Relaxed structures: Fd-3m YRh2(111) on Pm-3m NiAl(111)

4 cells of YRh2(111) on 7 of NiAl(111), with [01-1] along [2-31]; the film is strained by +1.0% and +1.0% in the plane and −0.8% along its normal. The learned potential PET-MAD placed the film on the substrate, for up to three pairs of terminations. DFT then relaxed up to 6 Å on each side of the interface, with the rest of the substrate held and the rest of the film rigid, and the same atoms of each slab alone.

The interface (49 Al, 49 Ni, 48 Rh and 24 Y atoms), relaxed in r2SCAN+rVV10:
170
Lattice="-2.0204 10.4982 0 -8.0815 -6.9988 0 0 0 38.4" pbc="T T F"
Ni -8.08 -4.667 7.413
Ni -6.06 -1.168 7.413
Ni -2.019 -1.168 7.413
Ni -8.08 2.332 7.413
Ni -4.04 2.332 7.413
Ni -6.06 5.831 7.413
Ni -2.019 5.831 7.413
Al -8.082 -2.333 7.926
Al -4.041 -2.333 7.926
Al -6.061 1.166 7.926
Al -2.02 1.166 7.926
Al -8.082 4.665 7.926
Al -4.041 4.665 7.926
Al -2.02 8.165 7.926
Ni -6.06 -3.5 8.761
Ni -8.081 0 8.761
Ni -4.04 0 8.761
Ni 0.001 0 8.761
Ni -6.06 3.499 8.761
Ni -2.02 3.499 8.761
Ni -4.04 6.999 8.761
Al -8.083 -4.667 9.669
Al -6.062 -1.167 9.669
Al -2.022 -1.167 9.669
Al -8.083 2.332 9.669
Al -4.042 2.332 9.669
Al -6.062 5.832 9.669
Al -2.022 5.832 9.669
Ni -8.084 -2.334 10.462
Ni -4.043 -2.334 10.462
Ni -6.063 1.165 10.462
Ni -2.022 1.165 10.462
Ni -8.084 4.664 10.462
Ni -4.043 4.664 10.462
Ni -2.022 8.164 10.462
Al -6.062 -3.5 11.255
Al -8.082 -0.001 11.255
Al -4.042 -0.001 11.255
Al -0.001 -0.001 11.255
Al -6.062 3.499 11.255
Al -2.021 3.499 11.255
Al -4.042 6.998 11.255
Ni -8.08 -4.666 12.106
Ni -6.06 -1.166 12.106
Ni -2.019 -1.166 12.106
Ni -8.08 2.333 12.106
Ni -4.039 2.333 12.106
Ni -6.06 5.833 12.106
Ni -2.019 5.833 12.106
Al -8.067 -2.329 12.925
Al -4.044 -2.344 12.936
Al -6.068 1.164 12.879
Al -1.997 1.165 12.929
Al -8.105 4.661 12.943
Al -4.042 4.67 12.889
Al -2.014 8.182 12.963
Ni -4.043 -0.004 13.711
Ni -6.064 3.498 13.725
Ni -2.001 3.524 13.745
Ni -6.066 -3.497 13.801
Ni -8.058 0.001 13.802
Ni -4.041 6.98 13.765
Ni -0.01 0.005 13.902
Al -2.017 -1.191 14.544
Al -4.015 2.331 14.518
Al -6.085 5.825 14.549
Al -2.003 5.868 14.515
Al -8.083 -4.661 14.617
Al -6.054 -1.174 14.574
Al -8.104 2.329 14.596
Ni -6.049 1.19 15.262
Ni -4.05 4.668 15.308
Ni -4.04 -2.372 15.433
Ni -8.063 -2.305 15.394
Ni -2.01 1.141 15.406
Ni -8.14 4.63 15.45
Ni -2.001 8.18 15.518
Al -4.064 -0.04 16.148
Al -6.046 3.543 16.211
Al -1.979 3.458 16.199
Al -6.054 -3.491 16.284
Al -3.974 7.001 16.272
Al -8.071 0.027 16.405
Al -0.07 -0.034 16.618
Ni -1.913 5.711 16.824
Ni -2.185 -1.231 16.885
Ni -4.043 2.427 16.904
Ni -5.995 5.831 16.947
Ni -6.09 -1.213 17.008
Ni -7.977 2.384 17.028
Ni -8.081 -4.545 17.098
Al -5.846 1.16 17.581
Al -3.932 4.785 17.716
Al -2.324 1.183 17.887
Al -7.988 4.721 17.857
Al -7.906 -2.21 18.529
Rh -2.137 3.628 18.734
Rh -5.735 -3.581 18.766
Rh -1.277 -0.767 19.017
Rh -7.458 0.344 18.98
Al -5.247 6.619 19.077
Y -2.117 6.992 19.13
Y -4.458 -1.097 19.261
Al -8.787 2.612 19.256
Y -5.691 3.343 19.543
Y -8.329 -5.155 19.79
Rh -3.714 5.239 20.634
Rh -8.086 4.36 20.994
Rh -1.074 4.531 21.044
Rh -4.214 7.992 20.952
Rh -5.086 0.984 21.146
Rh -3.044 2.697 21.121
Rh -7.014 -0.883 21.182
Rh -2.526 0.137 21.155
Rh -6.253 6.191 21.213
Rh -6.671 -3.446 21.274
Rh -7.622 1.722 21.254
Rh -2.109 9.602 21.33
Y -1.603 7.04 22.544
Y -4.565 -1.669 22.608
Y -5.586 3.607 22.731
Y -0.569 1.82 22.865
Rh -4.531 6.464 23.166
Rh -7.715 -2.231 23.284
Rh -3.582 1.263 23.269
Rh -8.554 3.069 23.285
Y -2.589 4.193 23.706
Y -5.584 -4.543 23.805
Y -1.571 -1.133 23.806
Y -6.611 0.64 23.776
Rh -7.613 -6.327 25.391
Rh -8.119 -3.703 25.391
Rh -3.573 -2.827 25.391
Rh -6.099 -1.952 25.393
Rh -8.623 -1.077 25.391
Rh -4.078 -0.203 25.391
Rh -9.129 1.547 25.391
Rh -2.058 1.547 25.393
Rh -4.583 2.422 25.391
Rh -7.109 3.297 25.393
Rh -5.088 5.046 25.391
Rh -3.068 6.796 25.393
Y -5.595 -4.577 27.009
Y -1.554 -1.077 27.009
Y -6.605 0.672 27.009
Y -2.564 4.172 27.009
Rh -4.584 -1.661 27.6
Rh -0.543 1.838 27.6
Rh -5.594 3.588 27.6
Rh -1.553 7.088 27.6
Y -7.615 -2.242 27.92
Y -3.575 1.257 27.92
Y -8.626 3.007 27.92
Y -4.585 6.506 27.92
Rh -7.075 -4.86 29.657
Rh -5.093 -3.144 29.663
Rh -3.035 -1.361 29.657
Rh -5.603 -0.465 29.66
Rh -8.086 0.389 29.657
Rh -1.052 0.355 29.663
Rh -6.103 2.105 29.663
Rh -1.562 3.034 29.66
Rh -4.045 3.888 29.657
Rh -6.613 4.784 29.66
Rh -2.062 5.604 29.663
Rh -2.572 8.283 29.66
Y -7.605 -2.227 31.032
Y -3.564 1.273 31.032
Y -8.615 3.022 31.032
Y -4.575 6.522 31.032

The strained slab of Fd-3m YRh2(111) alone (48 Rh and 24 Y atoms), relaxed in r2SCAN+rVV10:
72
Lattice="-2.0204 10.4982 0 -8.0815 -6.9988 0 0 0 25.6" pbc="T T F"
Rh -5.599 -4.541 6.815
Rh -1.558 -1.042 6.815
Rh -6.609 0.708 6.815
Rh -2.569 4.207 6.815
Y -4.594 -1.632 7.234
Y -0.553 1.867 7.234
Y -5.604 3.617 7.234
Y -1.563 7.116 7.234
Rh -6.621 -3.385 8.883
Rh -7.12 -0.762 8.892
Rh -2.58 0.114 8.883
Rh -5.093 0.985 8.883
Rh -7.631 1.864 8.883
Rh -3.079 2.737 8.892
Rh -8.13 4.487 8.892
Rh -1.052 4.485 8.883
Rh -3.591 5.363 8.883
Rh -6.103 6.234 8.883
Rh -4.089 7.986 8.892
Rh -2.063 9.734 8.883
Y -4.593 -1.634 10.482
Y -0.553 1.866 10.482
Y -5.604 3.616 10.482
Y -1.563 7.115 10.482
Rh -7.622 -2.213 11.013
Rh -3.581 1.287 11.013
Rh -8.632 3.036 11.013
Rh -4.591 6.536 11.013
Y -5.603 -4.549 11.5
Y -1.563 -1.05 11.5
Y -6.614 0.7 11.5
Y -2.573 4.199 11.5
Rh -7.625 -6.301 13.148
Rh -8.13 -3.677 13.149
Rh -3.584 -2.801 13.148
Rh -8.635 -1.052 13.148
Rh -4.09 -0.178 13.149
Rh -9.14 1.572 13.149
Rh -4.594 2.448 13.148
Rh -5.1 5.072 13.149
Rh -6.11 -1.927 13.15
Rh -2.069 1.573 13.15
Rh -7.12 3.323 13.15
Rh -3.079 6.822 13.15
Y -5.606 -4.551 14.766
Y -1.565 -1.052 14.766
Y -6.616 0.698 14.766
Y -2.575 4.197 14.766
Rh -4.595 -1.635 15.358
Rh -0.554 1.864 15.358
Rh -5.605 3.614 15.358
Rh -1.564 7.113 15.358
Y -7.627 -2.216 15.678
Y -3.586 1.283 15.678
Y -8.637 3.033 15.678
Y -4.596 6.532 15.678
Rh -7.087 -4.834 17.414
Rh -5.104 -3.118 17.421
Rh -3.046 -1.335 17.414
Rh -5.614 -0.44 17.417
Rh -8.097 0.415 17.414
Rh -1.063 0.381 17.421
Rh -6.114 2.131 17.421
Rh -1.573 3.06 17.417
Rh -4.056 3.914 17.414
Rh -6.624 4.809 17.417
Rh -2.073 5.63 17.421
Rh -2.584 8.309 17.417
Y -7.616 -2.201 18.789
Y -3.576 1.298 18.789
Y -8.627 3.048 18.789
Y -4.586 6.547 18.789

The interface (49 Al, 49 Ni, 48 Rh and 24 Y atoms), relaxed in r2SCAN+rVV10:
170
Lattice="-2.0204 10.4982 0 -8.0815 -6.9988 0 0 0 38.4" pbc="T T F"
Al -8.085 -2.334 7.335
Al -4.045 -2.334 7.335
Al -6.065 1.165 7.335
Al -2.024 1.165 7.335
Al -8.085 4.665 7.335
Al -4.045 4.665 7.335
Al -2.024 8.164 7.335
Ni -6.063 -3.5 8.144
Ni -8.083 -0.001 8.144
Ni -4.043 -0.001 8.144
Ni -0.002 -0.001 8.144
Ni -6.063 3.498 8.144
Ni -2.022 3.498 8.144
Ni -4.043 6.998 8.144
Al -8.085 -4.668 8.835
Al -6.065 -1.168 8.835
Al -2.024 -1.168 8.835
Al -8.085 2.331 8.835
Al -4.044 2.331 8.835
Al -6.065 5.831 8.835
Al -2.024 5.831 8.835
Ni -8.085 -2.335 9.77
Ni -4.045 -2.335 9.77
Ni -6.065 1.164 9.77
Ni -2.024 1.164 9.77
Ni -8.085 4.664 9.77
Ni -4.045 4.664 9.77
Ni -2.024 8.163 9.77
Al -6.063 -3.501 10.566
Al -8.083 -0.001 10.566
Al -4.042 -0.001 10.566
Al -0.002 -0.001 10.566
Al -6.063 3.498 10.566
Al -2.022 3.498 10.566
Al -4.042 6.997 10.566
Ni -8.083 -4.667 11.379
Ni -6.063 -1.168 11.379
Ni -2.022 -1.168 11.379
Ni -8.083 2.331 11.379
Ni -4.043 2.331 11.379
Ni -6.063 5.831 11.379
Ni -2.022 5.831 11.379
Al -8.084 -2.334 12.216
Al -4.043 -2.334 12.216
Al -6.063 1.165 12.216
Al -2.023 1.165 12.216
Al -8.084 4.664 12.216
Al -4.043 4.664 12.216
Al -2.023 8.164 12.216
Ni -4.042 -0.006 13.044
Ni -6.062 3.5 13.033
Ni -4.025 6.998 12.951
Ni -6.044 -3.494 13.053
Ni -8.068 0.002 13.054
Ni -10.095 3.49 13.053
Ni -2.027 3.502 13.087
Al -8.082 -4.665 13.846
Al -2.027 -1.161 13.84
Al -6.04 5.823 13.837
Al -6.074 -1.182 13.889
Al -8.086 2.337 13.871
Al -4.037 2.327 13.865
Al -2.01 5.831 13.864
Ni -6.071 1.165 14.616
Ni -8.107 -2.347 14.721
Ni -4.056 -2.34 14.717
Ni -2.03 1.178 14.709
Ni -4.001 4.626 14.739
Ni -8.055 4.668 14.669
Ni -2.005 8.187 14.726
Al -4.024 6.991 15.3
Al -6.034 -3.495 15.482
Al -8.087 0.009 15.513
Al -4.084 -0.023 15.502
Al -6.037 3.489 15.48
Al -2.029 10.487 15.487
Al -2.035 3.505 15.612
Ni -8.042 -4.682 16.274
Ni -2.129 -1.226 16.261
Ni -5.947 5.823 16.268
Ni -6.11 -1.239 16.449
Ni -4.01 2.318 16.36
Ni -8.126 2.381 16.4
Ni -2.038 5.976 16.361
Al -6.094 1.158 16.97
Al -1.962 1.073 17.125
Al -7.917 4.727 17.121
Al -8.249 -2.373 17.18
Al -3.923 4.702 17.374
Al -2.07 8.336 17.398
Al -4.157 -2.378 17.471
Ni -4.104 7.09 17.531
Ni -7.934 -6.73 17.838
Ni -6.282 -3.557 17.813
Ni -5.903 3.473 17.828
Ni -4.046 -0.003 17.864
Ni -8.142 0.063 17.871
Ni -8.352 -4.522 18.785
Rh -1.73 -0.906 18.905
Rh -1.877 4.968 18.925
Rh -6.373 5.925 18.931
Rh -5.961 1.132 19.268
Y -3.231 2.329 19.417
Y -6.704 -1.676 19.599
Y -8.068 3.084 19.569
Y -3.85 6.896 19.928
Rh -6.489 -4.502 20.828
Rh -0.538 0.846 20.829
Rh -0.891 3.494 21.024
Rh -4.454 -2.748 21.201
Rh -1.952 8.724 21.244
Rh -2.458 -0.932 21.34
Rh -4.906 -0.075 21.267
Rh -7.481 0.794 21.315
Rh -5.449 2.58 21.308
Rh -3.426 4.373 21.32
Rh -6.038 5.121 21.338
Rh -1.357 6.085 21.257
Y -2.893 1.681 22.69
Y -7.003 -1.868 22.777
Y -8.063 3.452 22.77
Y -3.97 6.934 22.968
Rh -7.997 -4.776 23.186
Rh -3.996 -1.314 23.371
Rh -9.053 0.529 23.375
Rh -4.954 4.02 23.402
Y -5.03 -4.184 23.813
Y -0.941 -0.617 23.842
Y -5.97 1.088 23.841
Y -1.904 4.563 23.844
Rh -7.001 -5.914 25.476
Rh -7.506 -3.29 25.474
Rh -2.96 -2.415 25.476
Rh -5.486 -1.54 25.475
Rh -8.011 -0.665 25.476
Rh -3.465 0.209 25.474
Rh -8.516 1.959 25.474
Rh -1.445 1.959 25.475
Rh -3.97 2.834 25.476
Rh -6.496 3.709 25.475
Rh -4.475 5.458 25.474
Rh -2.455 7.208 25.475
Y -4.981 -4.163 27.092
Y -0.94 -0.664 27.092
Y -5.991 1.086 27.092
Y -1.95 4.585 27.092
Rh -7.001 -1.831 27.684
Rh -2.961 1.668 27.684
Rh -8.012 3.418 27.684
Rh -3.971 6.917 27.684
Y -8.01 -4.746 28.004
Y -3.97 -1.246 28.004
Y -9.021 0.504 28.004
Y -4.98 4.003 28.004
Rh -5.967 -3.023 29.74
Rh -8.54 -2.132 29.746
Rh -6.475 -0.351 29.743
Rh -1.926 0.477 29.74
Rh -4.5 1.367 29.746
Rh -6.977 2.226 29.74
Rh -9.55 3.117 29.746
Rh -2.435 3.149 29.743
Rh -7.486 4.898 29.743
Rh -2.936 5.726 29.74
Rh -5.51 6.616 29.746
Rh -3.445 8.398 29.743
Y -7.992 -4.747 31.115
Y -3.951 -1.247 31.115
Y -9.002 0.502 31.115
Y -4.961 4.002 31.115

The interface (49 Al, 49 Ni, 48 Rh and 24 Y atoms), relaxed in r2SCAN+rVV10:
170
Lattice="-2.0204 10.4982 0 -8.0815 -6.9988 0 0 0 38.4" pbc="T T F"
Ni -8.08 -4.667 7.335
Ni -6.06 -1.168 7.335
Ni -2.019 -1.168 7.335
Ni -8.08 2.332 7.335
Ni -4.04 2.332 7.335
Ni -6.06 5.831 7.335
Ni -2.019 5.831 7.335
Al -8.082 -2.333 7.848
Al -4.041 -2.333 7.848
Al -6.061 1.166 7.848
Al -2.02 1.166 7.848
Al -8.082 4.665 7.848
Al -4.041 4.665 7.848
Al -2.02 8.165 7.848
Ni -6.06 -3.5 8.683
Ni -8.081 0 8.683
Ni -4.04 0 8.683
Ni 0.001 0 8.683
Ni -6.06 3.499 8.683
Ni -2.02 3.499 8.683
Ni -4.04 6.999 8.683
Al -8.083 -4.667 9.591
Al -6.062 -1.167 9.591
Al -2.022 -1.167 9.591
Al -8.083 2.332 9.591
Al -4.042 2.332 9.591
Al -6.062 5.832 9.591
Al -2.022 5.832 9.591
Ni -8.084 -2.334 10.384
Ni -4.043 -2.334 10.384
Ni -6.063 1.165 10.384
Ni -2.022 1.165 10.384
Ni -8.084 4.664 10.384
Ni -4.043 4.664 10.384
Ni -2.022 8.164 10.384
Al -6.062 -3.5 11.177
Al -8.082 -0.001 11.177
Al -4.042 -0.001 11.177
Al -0.001 -0.001 11.177
Al -6.062 3.499 11.177
Al -2.021 3.499 11.177
Al -4.042 6.998 11.177
Ni -8.08 -4.666 12.028
Ni -6.06 -1.166 12.028
Ni -2.019 -1.166 12.028
Ni -8.08 2.333 12.028
Ni -4.039 2.333 12.028
Ni -6.06 5.833 12.028
Ni -2.019 5.833 12.028
Al -4.038 4.665 12.831
Al -8.065 -2.329 12.862
Al -4.047 -2.33 12.867
Al -6.055 1.154 12.867
Al -2.016 1.156 12.851
Al -8.081 4.671 12.854
Al -2.011 8.166 12.851
Ni -6.059 -3.49 13.729
Ni -8.064 -0.002 13.713
Ni -4.035 -0.018 13.73
Ni -10.093 3.496 13.675
Ni -6.051 3.497 13.674
Ni -2.013 3.499 13.66
Ni -4.037 6.989 13.672
Al -4.021 2.311 14.427
Al -6.073 5.827 14.435
Al -2.009 5.843 14.422
Al -8.072 -4.656 14.479
Al -2.024 -1.178 14.483
Al -8.064 2.323 14.483
Al -6.05 -1.167 14.567
Ni -2.005 1.158 15.331
Ni -8.075 4.667 15.335
Ni -4.027 4.651 15.297
Ni -2.011 8.151 15.333
Ni -4.048 -2.368 15.386
Ni -8.087 -2.304 15.368
Ni -6.007 1.154 15.38
Al -5.939 3.42 16.132
Al -10.09 3.491 16.106
Al -1.989 3.602 16.123
Al -4.146 6.914 16.139
Al -6.095 -3.454 16.211
Al -4.008 -0.058 16.228
Al -8.05 0.023 16.178
Ni -3.861 2.351 16.755
Ni -6.129 5.672 16.773
Ni -2.104 5.92 16.752
Ni -8.217 -4.687 16.856
Ni -1.885 -1.351 16.852
Ni -7.984 2.48 16.863
Ni -6.074 -1.114 17.025
Al -3.994 4.631 18.077
Al -2.057 2.209 18.429
Al -2.845 7.491 18.439
Al -6.993 4.141 18.479
Al -6.782 -4.256 18.605
Al -2.971 -0.428 18.629
Al -8.142 0.984 18.61
Y -3.965 -3.201 18.824
Y -8.702 -1.993 18.753
Y -5.243 1.548 18.832
Y -10.021 3.434 19.053
Rh -2.922 3.519 20.4
Rh -5.427 4.273 20.419
Rh -3.523 6.068 20.402
Rh -8.472 -4.43 20.504
Rh -6.386 -2.685 20.518
Rh -4.504 -0.849 20.541
Rh -7.03 -0.15 20.523
Rh -9.575 0.789 20.516
Rh -2.428 0.907 20.527
Rh -7.501 2.536 20.526
Rh -7.956 5.13 20.545
Rh -3.96 8.731 20.517
Y -9.034 -1.789 22.04
Y -4.929 1.722 22.078
Y -5.961 6.915 22.074
Y -10.012 3.45 22.202
Rh -1.94 2.358 22.623
Rh -6.904 4.005 22.63
Rh -2.991 7.482 22.621
Rh -5.972 -1.225 22.654
Y -6.981 -4.109 23.168
Y -2.964 -0.647 23.172
Y -7.97 1.085 23.169
Y -3.942 4.612 23.182
Rh -4.955 -2.378 24.759
Rh -7.481 -1.504 24.758
Rh -5.46 0.246 24.758
Rh -0.915 1.121 24.759
Rh -3.441 1.996 24.758
Rh -5.965 2.871 24.759
Rh -8.492 3.745 24.758
Rh -1.419 3.745 24.758
Rh -6.47 5.495 24.758
Rh -1.925 6.37 24.759
Rh -4.451 7.245 24.758
Rh -2.429 8.994 24.758
Y -6.975 -4.13 26.431
Y -2.934 -0.631 26.431
Y -7.985 1.119 26.431
Y -3.945 4.619 26.431
Rh -8.994 -1.797 26.899
Rh -4.954 1.702 26.899
Rh -10.005 3.452 26.899
Rh -5.964 6.951 26.899
Y -5.964 -1.214 27.412
Y -1.923 2.286 27.412
Y -6.974 4.035 27.412
Y -2.933 7.535 27.412
Rh -7.489 -5.601 29.065
Rh -5.446 -3.85 29.059
Rh -7.99 -2.953 29.061
Rh -3.449 -2.102 29.065
Rh -8.5 -0.352 29.065
Rh -1.405 -0.35 29.059
Rh -3.949 0.546 29.061
Rh -6.457 1.399 29.059
Rh -9 2.296 29.061
Rh -4.459 3.147 29.065
Rh -2.416 4.899 29.059
Rh -4.959 5.795 29.061
Y -5.963 -1.218 30.634
Y -1.922 2.282 30.634
Y -6.973 4.031 30.634
Y -2.932 7.531 30.634
Rh -6.968 -4.128 31.099
Rh -2.928 -0.629 31.099
Rh -7.979 1.121 31.099
Rh -3.938 4.62 31.099

The strained slab of Fd-3m YRh2(111) alone (48 Rh and 24 Y atoms), relaxed in r2SCAN+rVV10:
72
Lattice="-2.0204 10.4982 0 -8.0815 -6.9988 0 0 0 25.6" pbc="T T F"
Y -8.987 -1.83 6.812
Y -4.947 1.67 6.812
Y -9.997 3.419 6.812
Y -5.957 6.919 6.812
Rh -8.464 -4.438 8.212
Rh -6.466 -2.705 8.205
Rh -4.423 -0.939 8.212
Rh -6.979 -0.052 8.211
Rh -9.474 0.811 8.212
Rh -2.425 0.795 8.205
Rh -7.476 2.544 8.205
Rh -2.938 3.448 8.211
Rh -5.434 4.311 8.212
Rh -7.989 5.197 8.211
Rh -3.436 6.044 8.205
Rh -3.948 8.697 8.211
Y -8.985 -1.806 9.895
Y -4.944 1.694 9.895
Y -9.995 3.444 9.895
Y -5.954 6.943 9.895
Rh -5.957 -1.231 10.289
Rh -1.916 2.268 10.289
Rh -6.967 4.018 10.289
Rh -2.927 7.517 10.289
Y -6.967 -4.146 10.86
Y -2.926 -0.646 10.86
Y -7.977 1.103 10.86
Y -3.937 4.603 10.86
Rh -4.947 -2.394 12.448
Rh -7.472 -1.519 12.447
Rh -5.451 0.23 12.447
Rh -0.906 1.106 12.448
Rh -3.432 1.98 12.447
Rh -5.957 2.855 12.448
Rh -8.483 3.73 12.447
Rh -1.41 3.729 12.447
Rh -6.461 5.479 12.447
Rh -1.916 6.355 12.448
Rh -4.442 7.229 12.447
Rh -2.421 8.979 12.447
Y -6.966 -4.146 14.12
Y -2.926 -0.646 14.12
Y -7.976 1.103 14.12
Y -3.936 4.603 14.12
Rh -8.986 -1.813 14.588
Rh -4.945 1.687 14.588
Rh -9.996 3.436 14.588
Rh -5.955 6.936 14.588
Y -5.955 -1.229 15.101
Y -1.914 2.27 15.101
Y -6.965 4.02 15.101
Y -2.924 7.519 15.101
Rh -5.437 -3.865 16.748
Rh -7.981 -2.969 16.75
Rh -1.397 -0.366 16.748
Rh -3.94 0.53 16.75
Rh -6.448 1.384 16.748
Rh -8.991 2.28 16.75
Rh -2.407 4.883 16.748
Rh -4.95 5.779 16.75
Rh -7.481 -5.617 16.754
Rh -3.44 -2.117 16.754
Rh -8.491 -0.368 16.754
Rh -4.45 3.132 16.754
Y -5.954 -1.233 18.323
Y -1.913 2.266 18.323
Y -6.964 4.016 18.323
Y -2.924 7.515 18.323
Rh -6.96 -4.144 18.788
Rh -2.919 -0.645 18.788
Rh -7.97 1.105 18.788
Rh -3.929 4.604 18.788
